Relaxed structures: Pnma FeB(210) on I41/amd Sn(110)

2 cells of FeB(210) on 5 of Sn(110), with [001] along [1-10]; the film is strained by +1.5% and −0.5% in the plane and −0.5% along its normal. The learned potential PET-MAD placed the film on the substrate, for up to three pairs of terminations. DFT then relaxed up to 6 Å on each side of the interface, with the rest of the substrate held and the rest of the film rigid, and the same atoms of each slab alone.

The interface (48 B, 48 Fe and 30 Sn atoms), relaxed in r2SCAN+rVV10:
126
Lattice="0 8.254 0 -7.9632 4.127 0 0 0 36" pbc="T T F"
Sn -6.366 4.132 6.574
Sn -3.181 4.132 6.574
Sn -7.958 8.259 6.574
Sn -4.773 8.259 6.574
Sn -1.588 8.259 6.574
Sn -2.378 2.068 8.561
Sn -7.156 6.195 8.561
Sn -3.97 6.195 8.561
Sn -0.785 6.195 8.561
Sn -5.563 10.322 8.561
Sn -7.953 4.132 10.694
Sn -4.768 4.132 10.694
Sn -1.582 4.132 10.694
Sn -6.36 8.259 10.694
Sn -3.175 8.259 10.694
Sn -5.616 6.206 12.745
Sn -2.463 6.174 12.74
Sn -7.27 10.28 12.696
Sn -4.087 10.287 12.735
Sn -0.922 1.964 12.76
Sn -6.316 4.007 14.7
Sn -3.089 4.062 14.736
Sn -7.779 8.155 14.722
Sn -1.519 8.141 14.902
Sn -4.685 8.211 14.891
Sn -2.342 2.066 16.838
Sn -7.218 5.976 16.854
Sn -4.1 5.972 16.91
Sn -0.877 5.761 17.03
Sn -5.479 10.472 17.003
B -3.419 3.434 18.82
B -7.425 4.453 18.806
B -3.439 7.606 18.819
B -7.395 8.54 18.838
Fe -1.331 3.385 19.005
Fe -5.296 4.512 18.969
Fe -1.328 7.521 19.041
Fe -5.323 8.636 19.058
Fe -2.919 5.507 19.329
Fe -6.912 10.64 19.324
B -0.79 1.302 19.38
B -4.752 2.463 19.406
B -0.768 5.412 19.437
Fe -6.907 6.544 19.394
B -4.775 6.608 19.385
Fe -2.92 9.599 19.358
B -5.576 3.363 20.735
B -1.599 4.532 20.759
B -5.572 7.49 20.773
B -1.591 8.659 20.762
Fe -3.444 3.409 20.948
Fe -7.421 4.489 20.945
Fe -3.447 7.523 20.953
Fe -7.433 8.617 20.965
Fe -1.064 2.416 21.326
Fe -5.05 5.473 21.317
Fe -1.062 6.54 21.34
Fe -5.048 9.613 21.339
B -2.926 5.452 21.472
B -6.904 6.57 21.491
B -2.922 9.577 21.48
B -6.9 10.7 21.47
B -3.715 4.518 22.763
B -7.697 7.504 22.769
B -3.714 8.644 22.763
B -7.692 11.633 22.765
Fe -5.569 3.418 22.893
Fe -1.591 4.474 22.896
Fe -5.564 7.538 22.903
Fe -1.589 8.604 22.892
Fe -3.185 2.422 23.336
Fe -7.166 5.468 23.336
Fe -3.185 6.55 23.336
Fe -7.166 9.595 23.336
B -1.062 2.441 23.476
B -5.043 5.45 23.476
B -1.062 6.568 23.476
B -5.043 9.577 23.476
B -1.853 3.386 24.752
B -5.835 4.504 24.752
B -1.853 7.513 24.752
B -5.835 8.631 24.752
Fe -3.712 4.486 24.892
Fe -7.694 7.532 24.892
Fe -3.712 8.613 24.892
Fe -7.694 11.659 24.892
Fe -1.319 1.341 25.321
Fe -1.319 5.468 25.321
Fe -5.3 6.55 25.321
Fe -5.3 10.677 25.321
B -3.177 2.441 25.461
B -7.159 5.45 25.461
B -3.177 6.568 25.461
B -7.159 9.577 25.461
B -3.969 3.386 26.737
B -7.95 4.504 26.737
B -3.969 7.513 26.737
B -7.95 8.631 26.737
Fe -1.846 3.405 26.878
Fe -5.827 4.486 26.878
Fe -1.846 7.532 26.878
Fe -5.827 8.613 26.878
Fe -3.434 5.468 27.306
Fe -7.415 6.55 27.306
Fe -3.434 9.595 27.306
Fe -7.415 10.677 27.306
B -1.311 1.323 27.447
B -1.311 5.45 27.447
B -5.293 6.568 27.447
B -5.293 10.695 27.447
B -6.084 3.386 28.722
B -2.103 4.504 28.722
B -6.084 7.513 28.722
B -2.103 8.631 28.722
Fe -3.961 3.405 28.863
Fe -7.943 4.486 28.863
Fe -3.961 7.532 28.863
Fe -7.943 8.613 28.863
Fe -1.568 2.422 29.291
Fe -5.549 5.468 29.291
Fe -1.568 6.55 29.291
Fe -5.549 9.595 29.291
B -3.427 5.45 29.432
B -7.408 6.568 29.432
B -3.427 9.577 29.432
B -7.408 10.695 29.432

The strained slab of Pnma FeB(210) alone (48 B and 48 Fe atoms), relaxed in r2SCAN+rVV10:
96
Lattice="0 8.254 0 -7.9632 4.127 0 0 0 24" pbc="T T F"
B -3.409 3.46 6.707
B -7.38 4.438 6.707
B -3.409 7.587 6.707
B -7.38 8.565 6.707
Fe -1.327 3.391 6.973
Fe -5.307 4.506 6.98
Fe -1.327 7.518 6.973
Fe -5.307 8.633 6.98
B -0.772 1.306 7.133
B -0.772 5.433 7.133
B -4.756 6.582 7.129
B -4.756 10.709 7.129
Fe -2.931 5.503 7.25
Fe -2.931 9.63 7.25
Fe -6.917 6.512 7.252
Fe -6.917 10.639 7.252
B -5.55 3.325 8.624
B -1.566 4.565 8.62
B -5.55 7.452 8.624
B -1.566 8.692 8.62
Fe -3.423 3.394 8.842
Fe -7.406 4.496 8.847
Fe -3.423 7.521 8.842
Fe -7.406 8.623 8.847
Fe -1.039 2.411 9.21
Fe -5.025 5.478 9.213
Fe -1.039 6.538 9.21
Fe -5.025 9.605 9.213
B -2.895 5.445 9.38
B -6.875 6.572 9.383
B -2.895 9.572 9.38
B -6.875 10.699 9.383
B -3.698 4.514 10.653
B -7.678 7.51 10.652
B -3.698 8.641 10.653
B -7.678 11.637 10.652
Fe -5.549 3.419 10.789
Fe -1.575 4.466 10.779
Fe -5.549 7.546 10.789
Fe -1.575 8.593 10.779
Fe -3.168 2.421 11.222
Fe -7.149 5.467 11.222
Fe -3.168 6.548 11.222
Fe -7.149 9.594 11.222
B -1.045 2.44 11.362
B -5.026 5.449 11.362
B -1.045 6.567 11.362
B -5.026 9.576 11.362
B -1.836 3.385 12.638
B -5.818 4.503 12.638
B -1.836 7.512 12.638
B -5.818 8.63 12.638
Fe -3.695 4.485 12.778
Fe -7.676 7.53 12.778
Fe -3.695 8.612 12.778
Fe -7.676 11.658 12.778
Fe -1.301 1.34 13.207
Fe -1.301 5.467 13.207
Fe -5.283 6.548 13.207
Fe -5.283 10.675 13.207
B -3.16 2.44 13.347
B -7.142 5.449 13.347
B -3.16 6.567 13.347
B -7.142 9.576 13.347
B -3.951 3.385 14.623
B -7.933 4.503 14.623
B -3.951 7.512 14.623
B -7.933 8.63 14.623
Fe -1.829 3.403 14.763
Fe -5.81 4.485 14.763
Fe -1.829 7.53 14.763
Fe -5.81 8.612 14.763
Fe -3.417 5.467 15.192
Fe -7.398 6.548 15.192
Fe -3.417 9.594 15.192
Fe -7.398 10.675 15.192
B -1.294 1.322 15.332
B -1.294 5.449 15.332
B -5.276 6.567 15.332
B -5.276 10.694 15.332
B -6.067 3.385 16.608
B -2.085 4.503 16.608
B -6.067 7.512 16.608
B -2.085 8.63 16.608
Fe -3.944 3.404 16.749
Fe -7.926 4.485 16.749
Fe -3.944 7.531 16.749
Fe -7.926 8.612 16.749
Fe -1.551 2.421 17.177
Fe -5.532 5.467 17.177
Fe -1.551 6.548 17.177
Fe -5.532 9.594 17.177
B -3.409 5.449 17.317
B -7.391 6.567 17.317
B -3.409 9.576 17.317
B -7.391 10.694 17.317
